Relaxed structures: amorphous SiO2/HfO2 with an oxide layer of 50% Ag and 50% Ta

Each slab has the added oxide between SiO2 below and HfO2 above. Learned potentials melted, quenched and relaxed it. DFT then relaxed only its middle, for up to 12 steps.

A slab (Ag4Hf24O108Si24Ta4), relaxed in r2SCAN:
164
Lattice="10.5 0 0 0 10.5 0 0 0 29" pbc="T T F"
O 3.676 7.601 5.2
O 3.082 10.198 5.333
O 5.307 5.463 5.415
O 2.122 2.226 5.496
O 2.661 4.949 5.49
O 0.123 4.007 5.691
O 5.762 9.239 5.706
Si 3.829 6.07 5.797
O 0.396 0.261 5.924
O 7.866 4.524 5.949
O 7.292 7.121 5.94
Si 4.127 9.036 5.879
O 8.884 2.026 6.049
O 8.358 9.813 6.003
Si 1.979 0.696 6.072
Si 1.704 3.715 6.053
Si 6.698 5.622 6.296
Si 9.169 3.607 6.374
Si 7.172 8.71 6.372
Si 9.377 0.523 6.502
O 3.804 6.419 7.38
O 4.008 9.13 7.495
O 2.336 0.606 7.667
O 1.901 3.538 7.656
O 6.119 5.39 7.848
O 9.402 3.874 7.959
O 7.287 8.563 8.006
O 9.405 0.626 8.129
O 8.967 6.445 8.243
Si 3.455 10.267 8.491
Si 4.685 5.792 8.571
Si 9.754 5.168 8.864
O 0.86 5.498 8.916
Si 8.414 7.812 8.917
O 4.608 0.813 9.014
Si 2.004 4.337 9.019
O 9.73 8.71 9.087
O 3.621 4.706 9.223
Si 9.744 10.275 9.5
Ag 4.974 2.817 9.752
O 5.033 6.808 9.755
Ag 6.541 0.334 9.854
O 3.058 9.526 9.856
O 1.561 3.271 10.113
O 0.641 0.102 10.211
O 7.468 7.651 10.272
O 9.268 4.836 10.354
O 8.586 10.373 10.695
Si 5.948 7.515 10.908
O 5.148 8.93 11.315
Si 3.782 9.847 11.284
O 4.247 0.855 11.707
Si 1.576 3.106 11.72
Si 1.118 0.056 11.791
Si 9.497 4.859 11.985
O 1.392 1.58 12.146
O 5.793 2.879 12.085
O 3.152 3.379 12.072
O 5.951 6.65 12.233
O 2.42 9.643 12.191
O 0.35 3.956 12.312
Si 8.767 9.945 12.365
Si 4.312 2.281 12.528
O 9.791 6.339 12.464
O 8.132 4.155 12.557
O 10.374 10.035 12.645
O 7.901 0.622 13.023
O 8.438 8.518 12.959
Si 6.763 3.621 13.247
Si 5.549 6.331 13.812
O 5.762 4.717 13.869
O 4.145 2.142 14.087
O 4.109 6.921 14.195
Ta 9.732 7.398 14.186
O 7.082 2.575 14.428
Si 7.904 1.184 14.584
O 1.081 7.538 14.563
Ag 5.735 9.165 14.585
O 6.653 6.964 14.793
O 2.611 4.935 14.904
O 1.757 1.49 15.017
O 9.408 1.478 15.025
O 9.174 5.823 14.968
Ag 1.973 9.78 15.041
Ta 2.881 3.137 15.277
O 7.246 0.052 15.526
O 8.95 8.273 15.712
Hf 2.73 6.826 15.774
O 3.919 8.829 16.072
Hf 0.298 1.63 16.39
Hf 7.847 6.497 16.376
O 4.146 3.229 16.544
O 1.287 3.382 16.487
O 4.437 6.538 17.131
O 1.52 8.315 17.05
O 6.672 5.044 17.173
O 6.812 7.962 17.442
Hf 7.805 9.889 17.434
O 9.769 0.198 17.578
Ta 4.88 8.448 17.614
O 1.71 0.57 17.697
O 2.161 5.749 17.677
O 9.613 2.99 17.811
O 9.374 5.627 17.799
O 7.596 1.407 17.881
O 5.782 10.123 18.043
Hf 4.508 4.556 18.069
Hf 0.866 4.14 18.338
Ta 0.608 9.346 18.297
Hf 7.82 4.009 18.486
O 9.257 8.508 18.454
O 2.819 3.342 18.728
O 5.798 3.265 18.832
O 3.731 8.359 19.086
Hf 6.169 1.322 19.418
Hf 2.391 1.506 19.453
Hf 9.345 1.488 19.45
Hf 2.562 6.767 19.475
Hf 9.55 6.754 19.503
O 0.875 7.971 19.641
O 0.63 2.629 19.692
O 4.216 0.746 19.827
O 4.077 5.47 19.825
O 7.829 0.023 19.901
O 0.721 0.072 19.913
O 0.711 5.487 19.89
O 7.965 5.466 19.886
O 7.913 2.712 20.03
O 2.507 1.356 21.577
O 6.007 1.359 21.572
O 9.498 1.358 21.574
O 2.509 6.607 21.581
O 6.011 6.61 21.583
O 9.501 6.609 21.585
O 2.512 4.079 21.77
O 6.008 4.081 21.776
O 9.507 4.082 21.773
O 2.51 9.328 21.773
O 6.013 9.328 21.776
O 9.509 9.328 21.773
Hf 0.76 5.195 22.062
Hf 4.26 5.195 22.064
Hf 7.758 5.198 22.067
Hf 0.759 10.443 22.058
Hf 4.262 10.442 22.057
Hf 7.76 10.444 22.057
Hf 2.509 2.606 23.16
Hf 6.008 2.604 23.16
Hf 9.506 2.607 23.159
Hf 2.511 7.858 23.165
Hf 6.012 7.857 23.17
Hf 9.509 7.859 23.169
O 0.752 1.311 23.53
O 4.262 1.308 23.53
O 7.755 1.311 23.531
O 0.761 6.561 23.537
O 4.26 6.561 23.539
O 7.757 6.561 23.547
O 0.76 3.751 23.582
O 4.257 3.751 23.589
O 7.758 3.753 23.589
O 0.76 9.004 23.587
O 4.261 9.003 23.587
O 7.762 9.006 23.592

A slab (Ag4Hf24O108Si24Ta4), relaxed in r2SCAN:
164
Lattice="10.5 0 0 0 10.5 0 0 0 29" pbc="T T F"
O 2.317 4.683 5.209
O 4.77 3.497 5.402
O 10.159 4.002 5.371
O 4.715 6.122 5.48
O 7.372 3.883 5.761
Si 3.841 4.795 5.801
O 1.594 2.268 5.983
Si 1.159 3.825 5.997
O 6.919 7.622 6.013
O 6.469 1.469 6.235
Si 6.066 3.047 6.285
Si 8.874 3.632 6.323
O 2.811 0.039 6.355
O 8.157 9.908 6.356
Si 5.41 7.195 6.489
O 8.982 2.022 6.616
O 4.389 8.449 6.557
O 9.612 7.793 6.77
Si 7.846 0.887 6.912
Si 8.081 8.376 6.897
Si 2.26 1.358 7.132
Si 3.17 9.232 7.248
O 3.602 4.779 7.4
O 1.856 8.238 7.415
O 1.033 4.197 7.584
O 8.996 4.578 7.645
O 3.384 2.216 7.944
O 5.712 3.369 7.857
Si 0.318 7.854 7.89
O 5.585 6.609 8.005
O 1.217 0.791 8.234
Si 4.162 3.597 8.343
O 7.768 0.681 8.498
Si 10.361 4.846 8.498
O 7.567 8.204 8.456
O 3.718 9.927 8.625
O 0.245 6.421 8.664
O 10.392 9.069 8.867
Si 6.314 7.543 9.202
Si 0.438 0.021 9.429
O 9.733 0.977 9.781
O 5.586 8.849 9.827
Si 8.173 1.224 9.942
O 10.402 4.157 9.908
O 4.274 3.409 9.961
Si 4.186 9.577 10.113
O 8.102 2.82 10.288
O 6.687 6.772 10.588
O 4.228 0.559 10.771
O 1.137 0.094 10.941
O 3.328 8.423 10.938
Si 3.893 2.186 11.006
Si 9.405 3.513 10.975
O 7.441 0.403 11.091
O 2.295 2.352 11.115
Si 1.097 1.531 11.825
O 10.264 2.442 11.794
O 8.976 4.751 11.928
Si 6.655 7.39 12.117
Si 3.635 7.537 12.309
O 4.619 2.382 12.416
O 3.688 5.89 12.361
O 7.569 8.689 12.405
O 5.191 7.933 12.632
Si 7.565 10.332 12.616
O 7.025 6.153 13.092
Ag 3.143 10.366 13.265
O 8.9 0.26 13.367
O 6.279 0.469 13.435
O 1.343 1.411 13.426
O 2.629 8.089 13.438
O 7.175 3.152 13.51
O 2.325 4.073 13.607
Ta 8.185 4.657 13.633
Si 3.665 4.992 13.768
Ta 5.567 2.176 14.129
Ag 0.34 9.921 14.148
O 9.775 3.666 14.246
O 4.85 4.03 14.312
Ta 1.017 3.347 14.759
O 3.541 6.109 14.949
O 4.087 1.173 15.099
Ag 5.709 7.338 15.088
O 8.41 5.701 15.244
O 0.343 7.939 15.166
Ag 8.412 0.421 15.491
Hf 2.304 7.569 15.482
O 6.489 2.049 15.849
O 3.387 9.188 15.802
O 1.165 4.778 15.931
O 7.532 8.618 15.928
Hf 9.101 7.333 16.008
O 1.158 1.971 16.078
Si 3.941 0.106 16.298
O 5.257 10.388 17.238
O 2.93 0.605 17.517
O 10.331 6.682 17.474
O 2.582 6.953 17.5
O 5.391 7.143 17.588
O 5.421 3.814 17.745
O 7.822 0.222 17.765
Hf 6.692 2.122 17.823
O 2.713 3.665 17.803
O 7.899 3.817 17.757
O 7.921 7.092 17.828
Hf 6.671 8.858 17.862
Ta 1.539 2.046 17.953
Hf 1.3 5.351 18.019
O 0.242 3.5 18.172
Hf 6.506 5.476 18.164
O 0.209 1.04 18.74
Hf 3.85 7.25 19.143
O 10.27 8.908 19.119
O 5.191 1.805 19.236
Hf 9.136 0.01 19.314
Hf 3.986 0.058 19.305
Hf 4.068 3.685 19.271
Hf 9.142 3.824 19.326
Hf 9.365 7.198 19.297
O 5.182 8.944 19.337
O 5.109 5.522 19.573
O 10.427 5.476 19.632
O 2.62 1.939 19.711
O 8.077 2.002 19.681
O 2.616 5.467 19.683
O 7.778 8.882 19.693
O 2.721 8.954 19.721
O 7.829 5.422 19.763
O 3.778 0.188 21.384
O 9.03 0.181 21.392
O 3.776 3.69 21.388
O 9.027 3.687 21.392
O 3.772 7.197 21.386
O 9.024 7.186 21.39
O 1.253 0.189 21.579
O 6.504 0.188 21.585
O 1.251 3.69 21.58
O 6.503 3.688 21.585
O 1.248 7.19 21.58
O 6.499 7.188 21.582
Hf 2.369 1.939 21.869
Hf 7.619 1.937 21.878
Hf 2.365 5.442 21.871
Hf 7.616 5.44 21.876
Hf 2.368 8.94 21.868
Hf 7.617 8.938 21.875
Hf 5.031 0.187 22.97
Hf 10.286 0.185 22.971
Hf 5.032 3.687 22.972
Hf 10.284 3.687 22.973
Hf 5.029 7.189 22.971
Hf 10.281 7.188 22.972
O 3.74 1.94 23.341
O 8.992 1.94 23.347
O 3.736 5.444 23.341
O 8.99 5.44 23.346
O 3.739 8.944 23.342
O 8.99 8.937 23.348
O 0.932 1.937 23.393
O 6.18 1.937 23.398
O 0.93 5.439 23.395
O 6.177 5.439 23.398
O 0.932 8.938 23.395
O 6.179 8.936 23.398

A slab (Ag4Hf24O108Si24Ta4), relaxed in r2SCAN:
164
Lattice="10.5 0 0 0 10.5 0 0 0 29" pbc="T T F"
O 1.498 8.148 5.107
O 4.139 8.991 5.237
O 9.318 9.075 5.209
O 3.448 6.298 5.527
O 6.758 9.815 5.476
Si 2.994 7.885 5.71
Si 0.307 8.926 5.898
O 0.81 10.486 6.002
Si 8.231 9.89 6.135
Si 5.265 9.789 6.163
O 5.073 0.924 6.337
O 8.931 0.849 6.527
O 4.364 3.748 6.568
O 0.397 2.699 6.779
Si 3.603 5.219 6.788
Si 0.012 1.104 6.89
Si 4.455 2.186 7.174
O 2.082 4.79 7.218
O 2.825 8.132 7.318
O 10.45 8.149 7.317
O 2.952 1.601 7.373
O 5.263 8.869 7.54
O 8.076 9.159 7.568
Si 1.056 3.74 7.888
O 4.382 6.175 7.896
O 8.307 6.559 7.988
Si 9.045 8.014 8.146
Si 4.171 7.804 8.176
O 0.596 0.721 8.388
O 5.297 2.321 8.573
Si 2.056 1.378 8.706
O 6.665 4.502 8.689
O 10.365 4.466 8.695
O 1.78 2.921 9.115
Si 7.473 5.821 9.139
Ag 8.073 0.39 9.443
Si 6.242 3.164 9.586
O 4.021 8.156 9.71
O 9.41 8.409 9.692
O 2.842 0.493 9.767
O 6.49 6.863 9.887
O 7.443 2.29 10.16
O 8.728 5.722 10.158
Si 9.998 4.754 10.291
O 0.902 5.379 10.734
O 5.333 3.753 10.803
Si 3.887 8.075 11.317
Si 9.342 8.534 11.339
Si 2.989 0.519 11.389
Si 6.693 7.164 11.486
O 9.323 3.959 11.619
O 2.81 6.92 11.59
O 7.769 8.354 11.664
O 9.911 9.984 11.739
O 4.019 1.7 11.759
O 2.967 4.207 11.787
Si 2.066 5.525 11.836
O 3.497 9.551 11.836
Si 4.29 3.286 11.946
O 1.573 0.873 12.026
O 5.276 7.668 12.023
O 7.168 5.8 12.194
O 10.17 7.431 12.196
Ag 8.025 1.409 12.491
Si 8.284 4.722 12.695
Si 0.415 0.139 12.918
O 1.317 5.66 13.271
O 4.818 3.514 13.429
Si 10.463 6.543 13.527
O 7.383 3.736 13.595
O 9.258 5.501 13.718
O 1.128 9.424 13.726
O 10.155 1.238 13.77
O 7.846 10.101 13.876
Si 5.971 3.95 14.475
O 3.44 7.48 14.56
Ag 1.049 3.845 15.046
O 0.175 7.237 14.97
O 5.553 5.351 15.153
Ta 1.972 8.399 15.175
O 7.929 7.424 15.325
Ta 7.818 9.358 15.474
O 6.148 2.805 15.588
Ag 0.073 1.443 15.843
O 2.576 9.852 16.128
O 2.79 4.646 16.212
Hf 3.997 6.199 16.197
O 9.781 4.699 16.324
O 9.427 9.673 16.334
O 6.429 10.312 16.425
Ta 9.109 6.454 16.554
O 2.267 7.433 16.83
Hf 6.127 1.818 17.208
O 4.26 2.453 17.747
O 10.378 7.243 17.665
O 0.524 2.368 17.761
O 8.111 2.606 17.839
O 4.646 7.823 17.771
O 7.845 7.884 17.91
O 4.349 5.276 18.029
O 8.225 5.374 17.954
Hf 2.828 9.137 18.075
Hf 2.826 3.933 18.176
O 4.498 10.404 18.16
Ta 9.643 3.801 18.311
O 0.912 9.994 18.262
O 0.901 4.811 18.389
O 7.886 10.401 18.433
Hf 9.556 9.143 18.465
Hf 6.159 9.169 18.49
O 6.153 2.151 19.305
Hf 0.916 1.167 19.537
O 2.517 7.625 19.471
Hf 4.284 1.287 19.645
O 2.544 2.428 19.634
Hf 0.849 6.443 19.603
Hf 4.462 6.472 19.623
Hf 7.992 1.4 19.719
Hf 7.798 6.473 19.661
O 9.723 2.52 19.85
O 6.142 7.725 19.884
O 9.637 7.687 19.936
O 2.763 5.141 20.049
O 9.524 5.063 20.012
O 2.684 10.395 20.009
O 6.165 5.244 20.101
O 9.696 10.472 20.101
O 6.046 10.339 20.168
O 4.383 1.043 21.732
O 7.903 1.045 21.737
O 0.898 1.05 21.738
O 0.899 6.299 21.733
O 4.399 6.295 21.736
O 7.881 6.298 21.738
O 0.893 3.776 21.935
O 4.392 3.766 21.919
O 7.888 3.772 21.925
O 0.898 9.022 21.925
O 4.396 9.018 21.927
O 7.899 9.022 21.935
Hf 2.646 4.889 22.216
Hf 6.138 4.892 22.22
Hf 9.64 4.887 22.218
Hf 2.647 10.14 22.218
Hf 6.146 10.133 22.216
Hf 9.65 10.141 22.224
Hf 0.894 2.304 23.321
Hf 4.39 2.303 23.314
Hf 7.891 2.305 23.316
Hf 0.898 7.556 23.316
Hf 4.395 7.552 23.32
Hf 7.894 7.551 23.322
O 2.642 1.012 23.693
O 6.14 1.011 23.68
O 9.648 1.013 23.695
O 2.647 3.454 23.744
O 6.138 3.452 23.744
O 9.636 3.453 23.743
O 2.647 6.262 23.687
O 6.14 6.26 23.698
O 9.643 6.262 23.684
O 2.645 8.704 23.746
O 6.145 8.702 23.747
O 9.65 8.702 23.747

A slab (Ag4Hf24O108Si24Ta4), relaxed in r2SCAN:
164
Lattice="10.5 0 0 0 10.5 0 0 0 29" pbc="T T F"
O 9.98 6.447 5.064
O 8.835 9.25 5.084
O 1.002 4.284 5.41
O 8.344 1.584 5.491
Si 9.176 7.733 5.702
O 3.7 4.014 5.827
O 8.813 4.104 5.805
O 4.013 0.08 5.865
O 2.123 1.965 5.93
Si 10.143 5.045 5.904
O 7.734 7.048 5.894
O 5.351 8.254 5.858
Si 8.335 0.041 6.013
O 6.27 3.27 6.075
Si 2.203 3.553 6.235
Si 7.845 2.907 6.326
O 1.362 9.98 6.289
O 5.545 5.747 6.445
O 6.756 10.362 6.353
Si 2.582 0.539 6.518
Si 5.262 9.753 6.481
Si 5.084 4.227 6.644
Si 6.294 7.138 6.575
O 10.095 8.07 6.999
O 9.394 0.018 7.268
Si 0.196 9.522 7.354
O 10.331 5.324 7.506
O 1.98 3.914 7.824
O 7.871 2.614 7.941
O 2.798 0.661 8.117
O 6.611 7.559 8.123
O 4.989 9.603 8.068
O 4.756 4.007 8.213
Si 0.583 4.335 8.553
O 10.26 2.956 8.726
O 0.914 9.46 8.803
Si 5.774 8.588 9.084
Si 8.804 2.569 9.268
Si 2.06 10.477 9.362
Si 4.469 3.878 9.782
O 0.692 5.125 9.93
O 4.719 7.743 9.968
O 8.984 1.196 10.132
O 6.676 9.458 10.1
O 1.491 1.232 10.194
O 4.335 2.314 10.273
O 3.167 4.683 10.264
O 8.262 3.66 10.351
O 2.235 7.184 10.38
O 3.026 9.677 10.36
O 5.632 4.526 10.708
Si 1.984 5.651 10.738
Si 3.422 8.181 10.844
Si 9.147 0.888 11.732
Si 6.611 9.785 11.706
Si 1.462 1.469 11.777
Si 4.45 1.72 11.783
O 5.584 0.589 11.908
Si 8.431 3.766 11.959
O 1.102 2.991 12.091
O 8.124 10.235 12.126
O 0.176 0.566 12.267
Si 5.617 4.486 12.331
O 9.651 4.724 12.347
O 1.675 5.492 12.323
O 2.981 1.221 12.367
O 3.607 8.121 12.422
O 8.71 2.255 12.527
O 6.206 8.529 12.562
O 4.808 3.052 12.738
O 7.154 4.287 12.768
Si 0.642 4.36 12.823
O 5.019 5.758 13.054
Ta 4.878 7.596 13.831
O 0.661 4.157 14.4
Ag 3.521 2.879 14.626
O 4.898 9.453 14.733
Ag 7.792 1.845 14.883
O 6.51 7.285 14.994
O 3.647 7.106 15.074
O 8.025 10.061 15.142
Ag 10.381 10.493 15.627
Ag 3.105 5.281 15.793
Ta 4.536 0.316 15.905
O 5.725 1.746 15.944
Ta 7.656 8.461 15.887
O 2.749 0.802 16.117
O 9.731 2.284 16.138
Ta 0.267 3.835 16.238
O 9.319 7.774 16.242
O 2.231 3.369 16.393
O 9.485 5.108 16.532
O 7.015 8.515 17.696
O 4.88 10.429 17.67
O 1.055 5.492 17.807
O 0.532 0.435 17.86
Hf 9.723 6.643 17.915
O 7.776 0.461 17.978
Hf 2.278 1.773 17.96
O 4.229 5.529 18
O 0.558 2.974 18.123
O 7.69 3.011 18.086
O 0.883 8.025 18.052
O 4.165 8.05 18.135
O 4.215 2.566 18.151
O 7.675 6.003 18.159
Hf 6.09 1.671 18.305
Hf 9.373 1.655 18.386
Hf 5.856 6.803 18.452
Hf 2.551 6.854 18.485
O 2.592 0.158 19.267
Hf 0.685 9.518 19.413
Hf 4.223 4.128 19.53
Hf 7.754 4.41 19.543
Hf 4.266 9.531 19.527
Hf 7.717 9.54 19.498
Hf 0.801 4.327 19.626
O 9.605 5.418 19.622
O 9.347 8.17 19.65
O 5.97 0.223 19.819
O 9.468 0.183 19.832
O 2.405 2.887 19.904
O 5.915 5.381 19.871
O 2.516 5.458 19.933
O 5.975 2.91 19.982
O 9.427 2.915 20.026
O 6.009 8.125 20.009
O 2.466 8.212 20.041
O 0.705 4.045 21.641
O 4.204 4.043 21.645
O 7.708 4.048 21.647
O 0.71 9.294 21.654
O 4.219 9.297 21.652
O 7.714 9.299 21.657
O 0.71 1.52 21.835
O 4.21 1.521 21.842
O 7.71 1.524 21.848
O 0.71 6.773 21.84
O 4.21 6.774 21.839
O 7.71 6.774 21.846
Hf 2.459 2.639 22.126
Hf 5.959 2.639 22.133
Hf 9.461 2.639 22.129
Hf 2.461 7.889 22.134
Hf 5.961 7.891 22.139
Hf 9.461 7.893 22.139
Hf 0.712 0.057 23.232
Hf 4.211 0.055 23.233
Hf 7.712 0.057 23.238
Hf 0.708 5.303 23.224
Hf 4.206 5.303 23.226
Hf 7.708 5.304 23.231
O 2.457 4.014 23.595
O 5.957 4.014 23.6
O 9.459 4.015 23.598
O 2.463 9.265 23.603
O 5.962 9.267 23.608
O 9.462 9.266 23.611
O 2.458 1.207 23.657
O 5.958 1.206 23.662
O 9.465 1.208 23.659
O 2.459 6.453 23.655
O 5.956 6.453 23.662
O 9.461 6.454 23.659

A slab (Ag4Hf24O108Si24Ta4), relaxed in r2SCAN:
164
Lattice="10.5 0 0 0 10.5 0 0 0 29" pbc="T T F"
O 6.786 10.088 5.228
O 9.535 0.22 5.433
O 4.285 0.281 5.421
O 1.712 0.873 5.356
O 4.627 8.132 5.487
O 4.343 5.45 5.735
O 7.779 2.079 5.787
O 3.583 2.873 5.78
O 2.183 6.984 5.802
Si 5.308 9.598 5.838
Si 8.001 0.454 5.966
Si 3.167 1.306 5.989
O 9.868 6.897 6.112
Si 0.483 0.132 6.168
Si 3.774 6.914 6.199
O 8.024 4.979 6.379
O 0.832 9.074 6.441
Si 4.42 4.039 6.562
Si 0.841 7.464 6.59
Si 7.532 3.424 6.711
O 5.934 3.531 6.769
Si 8.569 6.41 7.001
O 7.524 7.674 7.243
O 5.565 9.463 7.435
O 7.997 10.326 7.495
O 0.487 0.898 7.614
O 3.092 1.121 7.594
O 3.866 6.94 7.843
Si 7.041 9.083 7.997
O 8.294 2.97 8.062
O 3.903 4.361 8.077
O 1.005 6.893 8.114
O 9.058 6.115 8.512
Si 1.804 0.98 8.559
Si 3.947 5.738 8.95
Si 10.356 6.72 9.286
O 5.468 6.055 9.443
O 2.247 10.079 9.405
O 6.178 2.276 9.462
O 6.832 8.63 9.515
O 1.791 2.228 9.569
Si 7.665 2.932 9.588
O 4.724 0.201 9.964
O 9.959 8.114 10.047
Si 5.829 7.49 10.127
O 2.953 5.798 10.186
O 7.404 4.351 10.324
O 4.376 8.216 10.291
Si 3.568 9.638 10.312
O 0.389 5.698 10.401
Si 5.324 1.532 10.612
O 8.576 1.971 10.553
O 4.045 2.404 11.118
Si 2.41 2.495 11.054
Si 1.758 5.45 11.228
O 6.779 6.897 11.31
O 8.476 9.914 11.379
Si 9.712 8.82 11.498
O 1.925 3.906 11.596
Si 7.11 5.288 11.616
Si 8.066 0.974 11.739
O 6.425 1.119 11.764
O 3.1 9.732 11.857
O 1.707 1.449 12.031
O 0.499 9.636 11.968
O 8.529 5.288 12.391
Si 1.79 10.419 12.516
O 5.892 4.901 12.626
O 1.776 6.261 12.61
O 9.328 7.761 12.64
Ag 6.896 8.97 12.915
O 8.654 1.238 13.207
Si 8.875 6.434 13.492
O 5.029 8.072 13.7
O 1.937 10.496 14.095
Hf 5.575 6.023 14.251
O 7.483 6.798 14.257
O 4.889 0.666 14.497
O 10.013 5.924 14.488
Ta 1.776 6.134 14.556
O 3.618 6.106 14.745
Ag 2.616 2.392 15.032
Ag 5.449 2.644 14.998
O 1.41 4.346 15.022
O 1.184 7.847 14.994
Ta 4.694 9.416 15.021
Ta 9.049 1.226 15.103
O 9.281 3.077 15.2
O 9.586 9.809 15.242
O 5.924 4.673 15.682
Hf 1.146 9.662 15.732
O 0.381 1.205 16.027
O 7.407 1.16 15.989
Ag 8.729 7.944 16.113
O 6.06 8.794 16.11
O 3.215 9.23 16.087
Hf 10.165 4.597 16.221
O 1.109 6.027 17.022
O 8.766 5.713 17.123
O 2.673 2.742 17.403
O 7.771 3.048 17.666
Hf 6.248 4.656 17.708
O 1.497 10.078 17.746
O 10.482 3.317 17.777
Ta 6.693 1.319 17.904
Hf 1.1 1.616 17.921
O 6.629 6.681 17.943
O 7.833 10.046 17.871
O 5.19 0.134 18.117
Hf 6.137 8.637 18.123
O 5.389 2.692 18.276
O 4.488 4.993 18.403
Hf 1.117 6.382 18.939
O 9.952 7.951 18.862
Hf 3.55 3.4 19.03
Hf 8.432 6.501 19.039
O 4.464 8.351 18.975
Hf 3.13 9.756 19.082
O 9.994 1.19 19.171
Hf 9.032 3.246 19.207
Hf 9.168 9.802 19.288
O 9.986 5.199 19.423
O 2.417 1.285 19.575
O 7.469 1.368 19.634
O 7.439 4.707 19.579
O 2.107 4.754 19.629
O 1.962 8.219 19.637
O 7.528 8.36 19.674
O 3.406 3.031 21.272
O 8.657 3.027 21.268
O 3.407 6.53 21.271
O 8.656 6.526 21.269
O 3.406 10.028 21.271
O 8.655 10.026 21.27
O 0.878 3.027 21.468
O 6.129 3.027 21.466
O 0.878 6.529 21.466
O 6.127 6.527 21.464
O 0.878 10.029 21.467
O 6.127 10.027 21.465
Hf 1.99 1.278 21.755
Hf 7.24 1.277 21.751
Hf 1.991 4.78 21.755
Hf 7.242 4.777 21.751
Hf 1.992 8.279 21.754
Hf 7.24 8.278 21.752
Hf 4.655 3.027 22.857
Hf 9.903 3.027 22.855
Hf 4.654 6.526 22.855
Hf 9.903 6.526 22.855
Hf 4.655 10.026 22.856
Hf 9.905 10.026 22.856
O 3.357 1.28 23.229
O 8.606 1.28 23.227
O 3.357 4.784 23.231
O 8.607 4.779 23.228
O 3.358 8.28 23.23
O 8.607 8.278 23.227
O 0.549 1.276 23.279
O 5.799 1.277 23.278
O 0.548 4.777 23.277
O 5.799 4.776 23.277
O 0.549 8.277 23.279
O 5.8 8.276 23.275

A slab (Ag4Hf24O108Si24Ta4), relaxed in r2SCAN:
164
Lattice="10.5 0 0 0 10.5 0 0 0 30" pbc="T T F"
O 7.376 3.233 5.425
O 6.539 0.26 5.834
Si 7.037 1.801 6.211
O 9.09 5.178 6.326
O 6.461 5.6 6.38
Si 7.638 4.477 6.466
O 8.537 1.467 6.738
O 4.227 7.091 6.839
O 10.352 9.984 6.795
O 6.605 8.215 6.898
O 0.634 2.072 7.019
O 5.668 2.308 6.95
Si 6.073 9.755 7.05
O 10.481 7.232 7.054
Si 5.798 6.813 7.209
O 4.453 9.65 7.187
Si 9.944 0.983 7.325
O 2.06 8.692 7.321
O 3.15 3.108 7.416
O 0.946 4.693 7.427
Si 10.15 5.696 7.451
Si 0.469 8.68 7.571
Si 3.575 8.362 7.657
Si 1.544 3.213 7.756
O 7.687 3.846 7.964
Si 4.573 2.698 8.076
O 6.627 10.364 8.466
O 5.784 6.479 8.816
O 9.738 0.863 8.926
O 9.519 5.755 8.944
O 4.537 1.378 9.032
O 5.279 3.87 8.991
O 3.736 7.984 9.246
O 0.088 8.867 9.153
O 1.504 2.949 9.344
Si 6.876 3.673 9.349
Si 5.978 0.838 9.598
O 6.995 2.112 9.788
Si 4.907 7.058 10.028
Si 10.106 10.161 10.001
O 7.426 4.741 10.4
Si 8.956 5.287 10.386
Si 0.916 3.631 10.74
O 9.821 3.951 10.727
O 0.826 0.203 10.886
O 4.334 5.859 10.94
O 5.745 8.032 11.002
O 9.129 9.29 10.979
O 5.736 0.245 11.06
O 1.524 5.076 11.184
Ag 2.586 8.821 11.238
O 8.921 6.575 11.357
O 3.207 0.79 11.502
O 0.727 7.544 11.709
Si 9.627 7.97 11.833
O 1.255 2.582 11.894
Si 1.666 1.033 12.009
Si 4.621 0.454 12.222
Si 1.317 6.152 12.404
Si 4.204 5.748 12.581
Si 5.632 8.259 12.63
O 4.476 9.428 12.84
O 2.807 6.51 12.914
O 4.257 4.23 13.084
O 5.013 1.654 13.217
O 5.28 6.785 13.226
O 8.541 0.412 13.298
O 6.918 8.798 13.339
O 1.508 0.43 13.45
O 9.385 8.332 13.366
O 0.473 5.757 13.69
Si 8.307 9.478 13.889
Si 4.295 2.889 14.074
Ag 7.913 2.111 14.252
O 2.842 2.409 14.511
O 0.09 2.496 15.214
Ta 1.419 1.2 15.298
O 5.246 3.24 15.306
O 8.25 9.323 15.507
O 7.9 3.766 15.636
O 0.725 9.957 15.595
Hf 0.657 6.088 15.688
Ag 7.223 7.336 16.043
O 10.21 4.673 16.533
O 2.442 6.407 16.525
O 10.179 7.503 16.509
Ta 9.329 2.937 16.709
Ta 6.298 3.779 16.848
O 5.987 5.654 16.765
Hf 9.784 9.43 16.83
O 2.325 1.225 16.963
O 9.868 1.058 17.057
O 7.521 2.107 17.376
O 5.251 2.738 18.101
Ta 2.874 6.176 18.346
O 7.385 4.511 18.464
O 1.603 4.783 18.521
O 7.758 7.392 18.469
O 8.385 9.944 18.478
O 9.762 3.103 18.596
Ag 9.722 5.967 18.572
O 0.77 9.846 18.555
O 4.397 5.071 18.706
O 4.457 7.574 18.673
O 4.582 0.048 18.771
Hf 2.603 0.743 18.878
Hf 6.187 6.295 18.925
Hf 6.396 1.195 18.97
Hf 9.768 0.967 19.115
O 1.994 7.333 19.499
O 3.112 2.452 19.72
O 0.952 1.657 19.894
O 8.194 1.713 20
Hf 1.163 3.676 20.148
Hf 8.048 8.665 20.112
Hf 4.699 8.987 20.148
Hf 4.54 3.695 20.189
Hf 8.018 3.675 20.215
O 9.741 7.572 20.274
Hf 0.827 8.717 20.29
O 6.059 2.43 20.472
O 6.253 7.661 20.484
O 6.383 10.152 20.536
O 2.765 9.877 20.564
O 9.828 4.563 20.705
O 6.326 4.99 20.659
O 9.747 10.105 20.734
O 2.791 4.801 20.789
O 1.043 3.667 22.348
O 4.537 3.667 22.347
O 8.04 3.672 22.342
O 1.038 8.918 22.345
O 4.546 8.919 22.343
O 8.036 8.92 22.346
O 1.039 0.943 22.545
O 4.542 0.943 22.539
O 8.04 0.948 22.53
O 1.042 6.192 22.541
O 4.54 6.195 22.537
O 8.039 6.195 22.538
Hf 2.791 5.078 22.833
Hf 6.289 5.08 22.828
Hf 9.79 5.081 22.828
Hf 2.789 10.33 22.828
Hf 6.292 10.328 22.828
Hf 9.787 10.33 22.829
Hf 1.04 2.416 23.933
Hf 4.542 2.412 23.93
Hf 8.04 2.414 23.924
Hf 1.04 7.664 23.928
Hf 4.541 7.664 23.928
Hf 8.039 7.665 23.929
O 2.789 3.706 24.307
O 6.288 3.705 24.298
O 9.788 3.708 24.3
O 2.79 8.957 24.297
O 6.289 8.956 24.304
O 9.785 8.957 24.301
O 2.792 1.265 24.356
O 6.294 1.263 24.353
O 9.785 1.266 24.355
O 2.792 6.516 24.356
O 6.288 6.514 24.355
O 9.79 6.516 24.354
